Relaxed structures from a DFT study of Hf on Al's site in Al2O3 (R-3c)

They can include metastable forms and reference structures, such as a clean host or a free molecule. Learned potentials proposed many of the starting structures, and made any amorphous part.

A periodic cell (Al75HfO114, charge -1), relaxed in HSE06:
190
Lattice="4.7596 10.9917 -4.3321 7.1393 -9.6178 -4.3321 -11.8989 -1.374 -4.3321" pbc="T T T"
Al -0.021 -0.007 -11.086
Al -0.013 -2.743 -10.593
Al -2.382 1.358 -10.593
Al 2.371 1.363 -10.594
O -0.917 -4.137 -9.759
O 4.023 -1.261 -9.753
O -0.722 1.273 -9.759
O -0.929 4.12 -9.75
O -3.108 -5.39 -9.746
O -3.103 -2.866 -9.735
O 1.647 -2.867 -9.745
O -0.731 -1.257 -9.735
O -3.311 -0.006 -9.735
O 1.458 0.002 -9.746
O 6.194 -0.001 -9.735
O 4.02 1.262 -9.748
O 1.647 2.841 -9.743
O -3.105 2.858 -9.745
O -3.127 5.37 -9.748
Al -4.763 -5.501 -8.914
Al 0.003 -5.496 -8.912
Al -2.382 -1.376 -8.88
Al 2.382 -1.376 -8.914
Al 7.142 -1.377 -8.893
Al -4.763 2.749 -8.915
Al -0.006 2.749 -8.912
Al 4.762 2.738 -8.908
Al -2.43 6.856 -8.905
Al 9.517 -0.002 -8.596
Al -4.766 -8.25 -8.424
Al -2.377 -4.14 -8.442
Al 2.393 -4.126 -8.432
Al -4.777 0.002 -8.442
Al 0.009 0.01 -8.442
Al 4.764 -0.004 -8.424
Al -2.387 4.134 -8.432
Al 2.376 4.08 -8.42
Al -4.772 8.251 -8.416
O -3.839 -9.623 -7.584
O -6.413 -8.352 -7.582
O -1.67 -8.354 -7.582
O -4.039 -6.771 -7.58
O 0.723 -6.757 -7.58
O -6.229 -5.509 -7.589
O -1.46 -5.505 -7.578
O 3.304 -5.494 -7.576
O -4.052 -4.265 -7.608
O 0.75 -4.258 -7.592
O 5.492 -4.228 -7.585
O -1.586 -2.688 -7.618
O -6.443 -2.647 -7.593
O 3.122 -2.641 -7.589
O -3.915 -1.409 -7.618
O 0.955 -1.378 -7.608
O 5.675 -1.38 -7.582
O 10.449 -1.375 -7.576
O -6.418 -0.109 -7.578
O 3.12 -0.114 -7.58
O 7.863 -0.123 -7.576
O -1.643 -0.031 -7.618
O -4.048 1.515 -7.608
O 0.734 1.487 -7.578
O 5.489 1.485 -7.584
O 10.24 1.491 -7.576
O 3.306 2.729 -7.582
O -6.225 2.757 -7.58
O -1.451 2.777 -7.593
O -4.037 4.022 -7.589
O 0.726 4.003 -7.58
O 5.482 4.005 -7.58
O -6.407 5.603 -7.582
O -1.658 5.607 -7.576
O 3.102 5.554 -7.586
O -3.848 6.868 -7.585
O 0.916 6.859 -7.567
O -1.684 8.125 -7.583
O -4.033 9.733 -7.58
O 7.852 -2.658 -7.545
O 8.05 2.768 -7.545
O -6.388 8.127 -7.545
Al -4.821 -2.801 -6.782
Al 0.072 -2.776 -6.782
Al 9.523 -2.731 -6.754
Al -2.396 1.449 -6.782
Al 7.151 1.358 -6.754
Al -7.144 -6.882 -6.741
Al -2.392 -6.878 -6.736
Al 2.376 -6.876 -6.725
Al 4.769 -2.748 -6.741
Al -7.141 1.384 -6.736
Al 2.388 1.366 -6.736
Al -4.769 5.502 -6.741
Al 0.002 5.494 -6.725
Al 4.742 5.487 -6.734
Al -2.38 9.632 -6.734
Al -4.774 -5.51 -6.263
Al -0.005 -5.511 -6.262
Al 4.765 -5.504 -6.259
Al -7.151 -1.367 -6.262
Al 2.395 -1.381 -6.263
Al 7.15 -1.37 -6.261
Al 0.011 2.75 -6.262
Al 4.768 2.744 -6.262
Al -9.525 2.756 -6.262
Al -4.766 2.763 -6.263
Al -2.381 6.877 -6.259
Al 7.129 6.864 -6.259
Al 2.434 -9.642 -6.199
Al 2.369 6.927 -6.199
Hf -2.382 -1.376 -6.015
O -3.443 -3.01 -5.456
O -0.436 -1.479 -5.456
O -3.266 0.36 -5.457
O 1.647 -8.136 -5.409
O 6.421 -8.116 -5.403
O -0.925 -6.884 -5.42
O 3.836 -6.861 -5.409
O -3.12 -5.657 -5.415
O 1.645 -5.623 -5.414
O 6.415 -5.606 -5.421
O -5.577 -4.048 -5.433
O -0.726 -4.007 -5.428
O 4.048 -4.021 -5.416
O 1.531 -2.808 -5.433
O -8.073 -2.74 -5.414
O 6.212 -2.746 -5.413
O -10.25 -1.485 -5.409
O -5.488 -1.494 -5.428
O 4.031 -1.492 -5.418
O -7.88 0.116 -5.42
O 1.695 0.124 -5.415
O 6.394 0.11 -5.427
O -10.437 1.378 -5.415
O -5.719 1.404 -5.415
O -0.931 1.373 -5.428
O 3.851 1.378 -5.411
O -7.883 2.644 -5.411
O 1.66 2.639 -5.42
O 6.404 2.633 -5.414
O -3.098 2.728 -5.433
O -5.487 4.236 -5.418
O -0.717 4.235 -5.414
O 4.032 4.223 -5.415
O -3.306 5.514 -5.416
O 1.458 5.493 -5.409
O 6.215 5.487 -5.421
O 4.039 6.736 -5.403
O -0.74 6.751 -5.409
O 6.418 8.347 -5.409
O 3.997 -9.67 -5.344
O 1.612 8.295 -5.343
O 3.905 9.612 -5.344
Al 4.755 -8.249 -4.561
Al 2.412 -4.16 -4.573
Al -9.53 -0.002 -4.576
Al 4.757 -0.008 -4.579
Al 2.383 4.128 -4.576
Al -2.367 4.167 -4.573
Al 4.756 8.245 -4.561
Al -2.372 -4.221 -4.534
Al -4.85 0.038 -4.534
Al 0.077 0.054 -4.534
Al 2.375 -6.886 -4.084
Al -4.826 -2.809 -4.109
Al 0.082 -2.776 -4.109
Al 4.749 -2.762 -4.1
Al -7.175 1.393 -4.088
Al 2.413 1.39 -4.088
Al -2.4 1.457 -4.108
Al 0.012 5.499 -4.084
Al 4.757 5.5 -4.092
Al -2.382 -1.376 -3.356
O 3.111 -5.394 -3.253
O 0.941 -4.148 -3.251
O -6.261 0.028 -3.254
O 0.774 1.281 -3.254
O -1.642 2.887 -3.251
O 3.104 5.384 -3.252
O -1.565 -2.983 -3.22
O 3.108 -2.867 -3.244
O -4.182 -1.28 -3.22
O 0.736 -1.264 -3.235
O 3.305 0 -3.247
O -1.398 0.135 -3.22
O -4.037 1.268 -3.235
O 3.119 2.871 -3.25
O 0.926 4.117 -3.248
Al 2.376 -1.373 -2.393
Al 0.012 2.736 -2.402
Al -0.049 -0.04 -1.867
